Relaxed structures: AuGa on amorphous ZrO2

The learned potential PET-MAD made the oxide and the electrode by melting and quenching. DFT then relaxed the atoms toward forces of 0.1 eV/Å.

A periodic stack of oxide and electrode (Au34Ga33O84Zr42), relaxed in r2SCAN:
193
Lattice="10.5 0 0 0 10.5 0 0 0 27.0726" pbc="T T T"
Zr 5.098 5.074 0.038
Zr 2.025 7.918 0.169
Zr 9.645 0.13 0.257
Zr 2.26 2.542 0.415
Zr 7.54 2.78 0.629
Zr 9.811 5.519 0.689
O 0.692 9.38 0.691
O 5.883 9.42 0.833
O 3.573 6.443 0.985
O 5.882 1.485 1.22
O 3.564 3.925 1.184
O 0.935 6.548 1.228
O 6.249 6.794 1.211
O 0.746 1.369 1.287
O 0.943 3.961 1.252
O 3.172 9.056 1.36
O 8.561 9.324 1.709
O 8.604 1.365 1.808
O 6.069 4.072 1.792
O 8.77 4.071 1.779
O 3.292 1.489 1.989
O 8.944 6.585 2.232
Zr 4.682 7.867 2.159
Zr 2.307 5.251 2.332
Zr 1.885 10.415 2.397
Zr 6.979 10.455 2.413
Zr 4.801 2.571 2.809
Zr 10.213 2.67 2.792
Zr 7.183 5.663 2.898
O 2.828 6.994 3.433
Zr 9.236 8.256 3.396
O 0.595 9.153 3.389
O 5.683 9.155 3.402
O 5.31 6.456 3.544
O 0.506 4.549 3.626
O 6.528 1.589 3.653
O 1.105 1.438 3.83
O 3.432 4.255 3.866
O 3.036 9.848 3.952
O 7.676 7.263 4.256
O 8.042 9.844 4.316
O 9.274 2.185 4.512
O 7.067 4.475 4.469
O 4.18 1.829 4.655
O 10.432 7.189 4.831
Zr 1.749 8.208 4.874
Zr 4.115 6.163 5.209
Zr 6.303 8.445 5.232
Zr 7.647 1.236 5.404
Zr 0.273 5.237 5.506
O 4.067 8.255 5.581
Zr 3.171 3.199 5.736
Zr 3.785 10.482 5.723
Zr 0.594 1.264 5.813
O 2.111 6.165 5.849
O 5.898 10.367 5.912
O 1.117 3.365 5.998
O 1.475 9.845 6
O 5.96 6.587 6.101
O 4.599 4.452 6.326
Zr 6.912 4.751 6.411
O 8.995 5.028 6.471
O 2.634 1.447 6.618
O 6.927 2.667 6.637
O 9.332 0.814 6.742
Ga 9.084 5.481 8.47
Ga 6.774 2.261 8.598
Au 7.319 7.245 8.561
Ga 8.913 0.784 8.726
Au 4.601 7.157 8.826
Ga 4.007 9.61 8.751
Au 6.566 10.017 8.91
Au 4.497 1.709 9.354
Au 0.839 4.567 9.383
Au 0.004 7.385 9.416
Au 6.229 4.686 9.582
Au 8.836 3.305 9.752
Ga 2.531 6.317 9.871
Ga 8.56 8.843 10.157
Ga 2.903 3.397 10.348
Au 0.125 10.472 10.425
Ga 2.57 0.554 10.608
Ga 0.451 2.436 10.958
Ga 5.566 6.653 11.18
Ga 1.538 8.394 11.168
Au 4.104 8.925 11.32
Ga 6.355 10.072 11.577
Au 8.394 1.271 11.746
Ga 7.231 3.684 11.86
Au 4.653 4.261 12.03
Au 9.65 4.216 12.413
Au 7.511 7.845 12.392
Ga 2.977 6.279 12.59
Au 2.123 2.91 12.867
Ga 3.417 0.591 13.049
Au 5.846 1.65 12.992
Ga 8.957 9.766 13.19
Au 0.916 9.619 13.275
Au 6.717 5.445 13.758
Ga 9.261 6.522 13.849
Au 1.115 5.241 14.072
Au 3.462 8.655 14.124
Ga 5.915 7.844 14.458
Ga 4.902 3.622 14.581
Ga 0.504 2.696 14.923
Ga 7.616 1.752 15.037
Ga 1.23 7.558 15.025
Ga 5.043 0.034 15.102
Au 8.807 4.061 15.109
Au 4.064 6.03 15.205
Au 3.173 1.958 15.397
Au 7.427 9.639 15.456
Au 9.885 0.506 15.558
Ga 1.806 10.384 15.677
Ga 9.511 8.288 16.041
Ga 2.506 4.383 16.197
Ga 6.624 4.571 16.417
Au 5.652 2.185 16.825
Ga 3.626 8.109 16.836
Au 5.872 6.932 17.102
Au 0.123 4.399 17.267
Au 8.507 6.169 17.271
Au 1.334 8.67 17.676
Au 5.376 9.888 17.678
Ga 10.271 1.688 17.933
Au 8.134 2.999 17.948
Au 2.17 2.533 18.022
Ga 7.612 8.469 18.11
Ga 3.035 0.19 18.221
Ga 0.172 6.668 18.571
Ga 7.276 0.716 18.734
Au 9.556 9.926 18.796
O 2.792 0.079 20.192
O 10.42 6.309 20.456
O 3.157 7.09 20.602
O 6.981 0.998 20.659
Zr 2.135 1.99 20.744
O 2.094 4.099 20.92
O 0.181 2.274 21.058
O 8.66 3.873 21.137
O 5.068 4.551 21.12
O 7.043 6.711 21.193
Zr 3.204 8.914 21.286
Zr 8.634 1.86 21.444
O 5.228 9.446 21.394
Zr 0.13 4.524 21.547
Zr 6.901 4.83 21.716
Zr 3.443 5.479 21.735
Zr 10.241 7.651 22.041
O 1.206 9.082 21.98
O 3.719 1.872 22.113
O 8.59 8.762 22.145
Zr 5.593 0.863 22.236
Zr 6.542 8.169 22.397
O 6.824 2.595 22.573
O 1.452 6.141 22.705
O 9.35 5.941 22.948
O 4.672 7.09 22.932
O 9.206 1.064 23.228
O 3.346 9.358 23.311
O 6.812 10.147 23.318
O 0.419 3.742 23.373
O 3.189 4.343 23.572
O 1.613 1.297 23.734
O 6.675 5.079 23.696
Zr 1.421 9.8 23.998
O 10.33 8.436 24.06
Zr 3.26 2.418 24.237
Zr 8.659 9.681 24.165
O 5.106 1.496 24.263
O 7.464 7.728 24.377
O 8.566 3.523 24.471
Zr 1.49 5.169 24.503
Zr 6.511 3.165 24.61
Zr 10.19 2.299 24.719
Zr 8.423 5.706 24.73
Zr 4.026 7.84 24.692
O 10.368 0.202 25.335
O 5.298 9.23 25.459
O 1.68 3.207 25.591
O 2.573 6.547 25.556
O 2.412 9.025 25.585
O 4.707 3.726 25.659
O 10.312 5.274 25.722
O 5.353 6.703 25.878
O 6.897 1.692 26.023
O 3.421 1.311 26.239
O 8.116 9.687 26.16
Zr 5.267 0.519 26.39
O 7.097 4.396 26.409
O 9.391 2.203 26.631
O 8.476 6.714 26.606
Zr 6.864 8.021 26.568

A periodic stack of oxide and electrode (Au34Ga33O84Zr42), relaxed in r2SCAN:
193
Lattice="10.5 0 0 0 10.5 0 0 0 27.0867" pbc="T T T"
Zr 6.353 8.269 0.137
Zr 7.707 1.553 0.393
Zr 3.816 10.355 0.39
Zr 3.483 3.268 0.604
O 7.315 3.584 0.844
O 6.772 10.298 0.931
O 5.646 6.47 1.084
O 1.672 2.526 1.204
O 10.082 4.732 1.161
Zr 9.508 6.683 1.235
O 9.629 2.222 1.271
O 4.591 8.73 1.307
O 2.015 10.225 1.393
O 7.916 8.133 1.574
O 4.412 1.494 1.664
O 2.012 7.303 1.77
O 3.711 4.708 2.001
O 10.177 10.166 1.983
Zr 3.924 6.996 2.292
Zr 8.55 3.62 2.533
O 7.572 1.558 2.587
O 8.187 5.656 2.571
Zr 8.161 9.843 2.573
Zr 0.768 1.588 2.725
Zr 1.245 8.724 3.005
O 10.005 7.46 3.15
Zr 5.528 1.217 3.453
O 3.27 8.525 3.619
O 6.442 9.877 3.709
O 10.086 2.896 3.788
O 5.66 3.237 3.803
O 2.309 2.681 3.908
Zr 3.678 4.253 4.034
O 1.233 0.11 4.087
O 4.89 6.171 4.061
O 2.307 5.673 4.359
Zr 8.682 6.397 4.388
O 8.983 9.849 4.498
O 8.101 4.225 4.643
O 3.982 0.647 4.768
O 1.134 8.284 5.191
O 7.368 7.563 5.293
O 6.572 1.306 5.473
Zr 3.38 9.244 5.489
O 10.074 5.678 5.615
Zr 7.174 9.877 5.693
Zr 2.569 1.886 5.794
O 4.114 3.263 5.823
Zr 6.479 3.379 5.769
Zr 9.911 3.503 5.829
Zr 5.44 6.846 5.859
Zr 1.563 6.333 6.038
Zr 0.093 10.08 5.951
O 0.337 1.658 6.07
O 5.334 8.986 6.125
O 3.443 7.237 6.312
O 1.424 4.07 6.428
O 6.055 5.155 6.592
O 2.186 10.429 6.583
O 8.246 3.108 6.957
O 8.784 10.064 6.958
Ga 1.793 3.916 8.35
Au 0.511 8.127 8.402
Ga 8.806 9.323 8.77
Au 3.343 1.759 8.905
Ga 8.425 2.721 8.945
Au 0.371 1.926 8.985
Ga 1.88 10.196 9.075
Ga 2.075 6.353 9.284
Au 6.911 0.578 9.352
Au 4.011 4.488 9.412
Au 6.564 8.275 9.409
Au 10.074 4.674 9.499
Ga 4.551 10.075 9.808
Ga 5.691 2.718 10.01
Ga 8.539 6.641 10.043
Ga 5.769 6.036 10.355
Au 9.397 0.443 10.765
Au 3.932 7.763 10.828
Au 7.602 4.337 10.956
Ga 1.265 1.352 11.349
Au 1.562 9.186 11.446
Au 0.617 6.397 11.54
Ga 9.556 8.51 11.544
Ga 3 5.294 11.726
Au 3.545 2.689 12.042
Au 5.526 0.73 12.078
Ga 9.081 2.614 12.272
Ga 5.57 8.645 12.636
Au 0.928 3.47 12.658
Ga 5.932 3.478 12.721
Ga 7.842 10.438 12.707
Ga 8.745 5.814 12.795
Ga 3.181 0.182 12.854
Ga 1.885 7.732 13.63
Au 7.91 8.047 13.627
Au 4.179 6.527 13.677
Au 7.196 1.847 14.323
Ga 3.024 4.228 14.255
Au 0.505 5.471 14.393
Au 1.169 10.243 14.448
Ga 8.368 4.146 14.721
Au 10.085 2.155 14.922
Au 3.849 9.188 14.916
Au 5.747 4.629 14.968
Ga 9.192 10.079 14.969
Ga 5.922 0.088 15.611
Ga 8.854 6.651 15.668
Ga 5.578 7.365 15.693
Ga 2.037 1.816 15.789
Au 0.749 7.601 16.099
Au 7.605 8.848 16.521
Au 3.547 3.733 16.726
Ga 1.446 5.247 16.82
Ga 8.582 2.388 17.084
Au 4.013 0.743 17.233
Au 7.707 4.952 17.202
Au 6.091 2.531 17.276
Au 3.482 6.665 17.524
Au 1.977 9.561 17.478
Ga 9.957 9.092 17.787
Au 10.455 1.045 18.126
Ga 6.644 0.153 18.279
Au 10.423 3.845 18.276
Au 6.086 7.005 18.341
Ga 5.24 4.59 18.627
Ga 4.394 9.006 18.601
Ga 8.388 7.625 19.098
O 1.918 6.439 20.023
O 4.873 3.696 20.422
O 9.298 6.398 20.482
O 3.761 9.094 20.518
Zr 0.474 5.274 20.716
O 8.158 2.137 20.809
O 1.339 3.367 20.783
O 7.693 8.548 20.758
Zr 7.696 0.049 21.024
O 9.852 0.072 21.104
O 5.841 0.911 21.317
Zr 10.175 2.221 21.267
Zr 3.088 7.313 21.325
Zr 6.494 3.167 21.579
O 3.05 1.739 21.688
Zr 3.206 3.753 21.818
Zr 4.064 0.138 21.93
O 4.299 5.893 21.996
Zr 8.088 6.938 22.057
O 9.687 3.988 22.164
O 7.092 5.038 22.208
O 1.767 5.324 22.436
O 1.681 8.174 22.482
Zr 0.234 9.694 22.705
O 9.449 8.184 22.946
O 4.999 3.567 23.071
O 6.444 7.572 23.139
O 10.238 1.392 23.219
O 4.244 8.806 23.185
O 7.612 10.318 23.177
O 7.408 2.484 23.445
O 2.132 10.366 23.406
O 4.751 0.807 23.834
Zr 5.485 5.902 23.754
O 2.545 3.276 23.858
O 8.698 6.135 23.941
Zr 8.681 4.121 24.002
Zr 6.028 9.4 24.227
Zr 2.626 8.356 24.437
Zr 1.794 5.202 24.548
O 3.48 6.444 24.499
Zr 8.751 0.857 24.648
Zr 2.368 1.432 24.643
Zr 5.578 2.527 24.779
O 0.986 7.125 24.838
O 10.22 9.7 24.753
O 6.75 4.483 24.855
O 10.458 4.511 25.077
Zr 9.363 7.683 25.096
O 7.601 8.781 25.468
O 6.786 1.156 25.629
O 5.808 6.77 25.635
O 8.903 2.71 25.687
O 0.869 1.481 25.943
O 4.995 9.395 25.96
O 2.335 9.678 25.994
O 3.744 1.611 26.146
O 4.996 3.799 26.406
O 2.138 4.205 26.408
O 9.064 0.306 26.651
O 8.293 6.351 26.678
Zr 0.206 3.343 26.843
Zr 6.515 5.199 26.849
O 10.275 8.13 27.013
Zr 0.438 10.062 26.977

A periodic stack of oxide and electrode (Au34Ga33O84Zr42), relaxed in r2SCAN:
193
Lattice="10.5 0 0 0 10.5 0 0 0 27.0373" pbc="T T T"
O 4.031 3.494 0.027
Zr 2.229 5.899 0.022
Zr 3.413 9.012 0.008
Zr 6.346 6.667 0.118
Zr 7.95 2.84 0.188
O 0.701 1.281 0.472
O 4.299 6.937 0.592
Zr 2.179 2.686 0.739
O 6.034 2.087 0.805
O 8.456 1.016 0.938
O 6.576 4.762 0.994
O 2.06 7.703 1.213
O 6.601 9.455 1.213
O 8.073 7.014 1.324
O 2.477 4.572 1.736
O 9.392 9.379 1.744
Zr 4.971 3.87 1.9
Zr 5.367 0.516 2.004
O 3.493 1.639 2.001
Zr 8.854 5.254 2.146
Zr 10.017 1.038 2.214
O 8.668 3.147 2.195
O 3.981 9.383 2.172
O 0.254 6.013 2.261
Zr 0.418 8.125 2.562
O 1.064 2.455 2.699
O 5.941 7.343 2.746
Zr 3.828 7.432 2.786
Zr 7.536 8.558 2.871
O 0.987 10.25 2.972
O 4.554 5.357 3.187
O 5.584 2.601 3.328
O 6.666 10.407 3.495
Zr 2.409 1.086 3.738
Zr 1.416 4.423 3.657
O 7.483 5.026 3.728
O 9.273 7.77 3.824
O 1.983 7.887 3.819
O 9.29 1.329 4.14
O 9.967 4.287 4.087
O 2.897 3.008 4.402
Zr 8.324 3.151 4.478
Zr 6.016 6.263 4.643
O 4.124 0.611 4.825
O 4.228 7.351 4.847
O 6.954 8.249 4.899
O 2.012 5.397 5.231
Zr 4.774 2.845 5.32
Zr 6.587 10.381 5.512
O 6.729 1.9 5.551
O 1.522 0.79 5.678
Zr 2.233 7.29 5.738
O 5.471 4.647 5.862
O 0.269 7.527 6.005
Zr 8.84 7.777 5.964
O 8.569 9.909 5.978
Zr 10.028 0.913 6.11
O 9.276 2.729 6.33
O 7.533 6.233 6.292
Zr 3.347 0.229 6.808
O 5.223 9.838 6.894
O 4.134 2.118 7.13
O 2.464 8.893 7.061
Ga 6.306 5.456 7.544
Ga 8.97 2.619 8.509
Au 9.734 0.158 8.744
Ga 5.352 9.032 8.736
Ga 1.338 9.087 8.789
Au 9.604 7.721 8.894
Au 4.714 6.62 9.04
Ga 4.715 2.285 9.256
Au 6.91 3.817 9.251
Ga 8.943 5.398 9.517
Au 3.456 0.024 9.749
Ga 1.302 1.36 9.671
Ga 7.635 9.285 9.674
Au 0.294 3.665 9.996
Au 7.157 1.267 10.202
Ga 2.979 7.886 10.412
Au 4.685 4.423 10.937
Ga 2.551 3.057 11.297
Au 2.247 5.659 11.447
Au 0.174 10.297 11.418
Ga 5.412 10.364 11.431
Ga 9.091 8.143 11.578
Au 7.181 5.364 11.741
Au 10.016 5.79 11.864
Au 6.551 8.13 11.947
Ga 8.836 1.344 12.12
Ga 6.198 2.754 12.388
Au 3.987 1.478 12.834
Au 0.289 3.122 12.779
Ga 4.866 6.319 12.824
Au 3.738 8.757 12.817
Ga 1.418 7.562 12.998
Ga 1.902 10.493 13.27
Au 10.109 9.216 13.925
Ga 8.589 5.367 14.023
Au 8.179 2.877 14.064
Au 7.653 0.062 14.322
Ga 1.791 4.643 14.254
Ga 5.919 8.716 14.5
Ga 5.252 0.763 14.926
Au 1.746 1.942 14.864
Au 4.168 5.087 14.865
Au 0.189 6.616 15.048
Ga 9.881 1.079 15.239
Au 6.655 6.47 15.325
Ga 6.332 3.834 15.509
Ga 8.429 8.369 15.732
Au 3.778 9.217 15.796
Au 10.134 3.913 15.937
Ga 2.614 7.01 15.892
Au 4.115 2.651 16.31
Ga 8.744 6.015 16.981
Ga 2.687 0.652 17.107
Au 6.626 1.696 17.063
Ga 1.924 3.372 17.445
Au 10.454 1.727 17.744
Ga 8.355 3.344 17.833
Au 3.748 5.262 17.764
Au 0.854 5.697 17.768
Ga 8.424 0.008 17.969
Au 6.442 5.087 17.955
Au 9.646 8.248 18.039
Au 5.655 9.871 18.155
Ga 5.06 7.362 18.358
Ga 0.691 10.162 18.948
Au 3.167 9.211 18.994
Ga 1.333 7.578 19.244
Zr 6.461 1.611 19.881
O 8.114 0.408 20.042
O 7.855 3.128 20.051
O 5.443 6.894 20.334
O 5.05 2.936 20.796
Zr 4.806 5.021 20.829
O 2.905 5.16 20.76
O 0.428 10.434 20.983
O 1.249 7.324 21.123
Zr 5.578 8.752 21.085
O 7.681 8.463 21.204
O 5.595 0.358 21.31
O 0.251 3.421 21.308
Zr 1.102 5.287 21.641
O 9.509 5.668 21.557
Zr 8.94 10.103 21.693
Zr 8.668 3.711 21.76
O 2.827 0.564 21.942
Zr 1.901 9.112 22.031
O 7.07 5.225 22.172
O 3.874 8.477 22.219
Zr 1.047 1.713 22.264
O 9.3 1.621 22.48
Zr 4.435 1.73 22.464
Zr 8.268 6.981 22.502
O 2.701 3.001 22.562
O 9.83 8.441 22.718
O 6.772 2.609 22.805
O 4.606 5.398 22.898
O 6.13 7.899 23.171
O 7.702 10.262 23.365
O 1.066 5.016 23.644
O 0.931 10.317 23.604
O 1.999 7.783 23.699
Zr 3.989 7.109 23.841
O 8.629 4.011 23.94
Zr 6.259 4.408 23.941
O 4.955 0.606 24.172
Zr 8 1.676 24.187
O 0.847 2.412 24.166
O 4.535 3.158 24.266
O 9.197 6.669 24.386
Zr 2.529 3.713 24.525
Zr 6.161 9.437 24.557
Zr 0.231 8.195 24.651
Zr 9.994 4.939 25.215
O 3.168 5.705 25.272
O 4.448 8.409 25.33
O 6.173 5.806 25.363
Zr 0.758 0.808 25.482
O 6.753 2.972 25.484
O 9.303 2.043 25.717
O 9.771 9.694 25.668
O 7.045 0.444 25.755
O 2.675 1.853 25.808
Zr 4.953 1.865 25.96
O 7.149 8.272 25.964
O 1.824 9.499 26.037
O 0.613 6.664 26.058
O 1.29 4.122 26.339
O 4.519 0.163 27.018
O 9.053 4.63 27.023
Zr 8.216 9.72 26.993

A periodic stack of oxide and electrode (Au34Ga33O84Zr42), relaxed in r2SCAN:
193
Lattice="10.5 0 0 0 10.5 0 0 0 27.157" pbc="T T T"
O 4.818 2.709 0.168
Zr 4.275 7.523 0.205
Zr 9.303 9.178 0.354
O 2.914 0.687 0.459
Zr 7.145 5.862 0.509
O 5.254 9.355 0.569
Zr 10.168 4.314 0.71
O 8.799 2.586 0.806
O 1.463 3.019 0.8
O 0.354 0.178 1.134
O 7.79 7.94 1.105
Zr 6.731 2.517 1.23
O 2.586 8.283 1.17
O 1.025 5.479 1.477
O 5.413 6.562 1.567
O 10.36 8.089 1.643
O 3.467 4.486 1.773
O 8.28 10.399 1.82
O 6.521 4.377 1.929
O 8.733 5.53 2.004
O 5.638 1.079 2.091
Zr 2.336 10.075 2.093
Zr 6.414 9.571 2.299
Zr 9.696 1.406 2.54
Zr 1.638 6.994 2.64
O 10.214 3.43 2.777
Zr 1.919 3.475 2.91
Zr 8.882 7.458 3.019
O 1.468 1.325 3.144
O 7.785 2.272 3.237
O 4.227 9.858 3.158
Zr 4.571 5.331 3.25
O 3.659 7.194 3.396
Zr 8.029 4.325 3.587
O 6.926 8.104 3.586
O 3.837 2.879 3.682
O 1.678 9.049 3.737
O 2.163 5.223 3.885
O 0.156 6.906 3.936
Zr 4.776 1.217 4.184
O 6.7 0.078 4.336
O 6.136 4.554 4.362
O 9.194 8.878 4.495
O 9.757 1.129 4.565
O 8.354 6.043 4.601
Zr 3.578 8.59 4.911
Zr 1.308 1.113 5.206
O 3.25 0.365 5.28
O 1.467 3.095 5.255
Zr 7.842 1.555 5.37
O 4.15 5.492 5.375
O 8.401 3.591 5.582
Zr 7.326 8.795 5.576
O 5.863 2.215 5.667
Zr 0.177 8.004 5.692
O 5.342 8.508 5.836
O 2.22 7.429 5.88
Zr 2.184 5.07 5.97
Zr 5.387 4.179 6.285
O 0.225 5.844 6.279
O 0.741 9.996 6.447
Zr 8.744 5.51 6.551
O 8.774 7.603 6.664
O 7.928 10.473 6.673
O 3.489 3.723 6.994
O 6.683 5.548 7.114
Ga 1.041 10.275 8.311
Ga 5.821 6.589 8.591
Ga 7.98 10.492 8.65
Ga 2.826 3.649 8.82
Au 0.754 5.111 8.89
Au 6.991 2.268 8.998
Au 3.357 6.246 9.007
Ga 9.172 3.661 9.074
Ga 1.917 8.166 9.529
Au 2.601 1.267 9.569
Au 7.328 8.18 9.649
Au 10.168 1.471 9.777
Au 5.245 4.323 9.765
Ga 9.352 6.519 9.914
Au 9.942 9.073 9.882
Ga 5.044 1.138 10.35
Au 3.863 9.376 10.537
Au 7.648 4.997 10.979
Au 3.581 3.14 11.556
Ga 9.064 2.791 11.742
Au 0.77 7.136 11.667
Au 6.453 2.596 11.929
Ga 1.651 9.624 11.936
Au 6.264 9.857 11.874
Ga 7.061 7.199 12.22
Ga 8.842 9.283 12.226
Ga 4.531 7.913 12.437
Ga 9.768 5.26 12.497
Ga 1.99 4.878 12.568
Au 10.377 0.733 12.797
Au 4.607 5.417 12.813
Ga 2.25 1.731 13.16
Ga 7.786 0.941 13.266
Ga 2.303 7.38 13.762
Au 0.274 3.367 13.9
Au 9.093 7.359 13.902
Au 3.436 9.721 14.048
Ga 6.071 3.788 14.22
Au 4.612 1.735 14.589
Au 6.331 6.675 14.706
Au 8.348 4.711 14.803
Au 0.601 9.123 14.799
Au 2.524 5.25 15.183
Ga 8.908 2.353 15.548
Au 6.972 0.525 15.644
Ga 0.302 6.526 15.627
Ga 5.431 8.966 15.551
Au 2.139 0.922 15.814
Ga 9.04 9.684 16.191
Ga 1.017 3.235 16.408
Ga 3.777 3.236 16.436
Ga 4.473 6.516 16.545
Ga 7.461 6.983 16.938
Au 3.445 8.752 17.229
Au 10.373 1.135 17.458
Au 5.978 4.725 17.848
Au 7.971 2.582 17.922
Ga 5.524 10.141 17.929
Au 9.961 7.193 17.977
Au 3.126 5.121 18.222
Ga 2.316 0.337 18.309
Au 5.2 2.066 18.326
Ga 0.621 4.846 18.253
Ga 8.499 4.99 18.36
Au 7.641 9.006 18.613
Ga 1.925 7.412 18.652
Ga 10.144 9.584 18.871
O 8.22 5.488 20.341
O 4.633 9.33 20.448
O 0.635 4.609 20.511
Zr 6.173 5.452 20.598
O 2.202 7.687 20.592
O 0.188 9.909 20.67
Zr 3.757 0.683 20.873
O 3.272 2.616 20.91
Zr 2.593 4.392 21.025
O 4.143 5.71 20.983
O 6.142 7.359 21.096
Zr 6.604 9.523 21.344
O 8.082 0.461 21.356
O 8.901 2.871 21.512
Zr 4.069 7.696 21.614
O 5.623 0.955 21.721
Zr 9.557 4.844 21.657
Zr 10.011 0.95 21.924
Zr 0.824 8.36 21.963
O 6.419 4.184 22.133
O 2.623 10.264 22.224
Zr 7.167 2.2 22.337
O 10.169 6.818 22.519
O 0.786 2.312 22.691
O 2.376 4.756 23.01
O 7.594 8.86 23.038
O 5.017 8.976 22.996
O 10.418 9.796 23.147
O 2.462 7.791 23.216
O 4.929 6.362 23.52
O 9.627 4.454 23.693
O 8.626 1.245 23.758
Zr 1.019 3.615 24.167
O 7.603 6.294 24.216
Zr 3.163 9.735 24.155
O 6.833 2.853 24.252
Zr 6.203 7.944 24.403
Zr 6.152 4.77 24.512
Zr 8.826 9.75 24.455
Zr 3.122 6.178 24.585
Zr 9.661 6.308 24.78
O 4.5 0.446 24.947
O 1.091 5.603 25.046
O 4.264 4.436 25.099
O 1.672 10.397 25.275
O 3.97 8.136 25.351
O 2.263 2.698 25.52
O 9.774 8.244 25.573
O 7.259 9.15 25.607
Zr 8.278 2.291 25.677
O 10.258 2.986 25.879
O 9.466 0.43 26.127
O 5.942 6.588 26.147
O 7.116 4.1 26.417
Zr 1.049 1.257 26.55
O 9.165 5.665 26.63
O 6.858 1.276 26.698
O 3.152 5.97 26.668
Zr 4.845 0.682 26.825
Zr 3.278 3.885 26.953
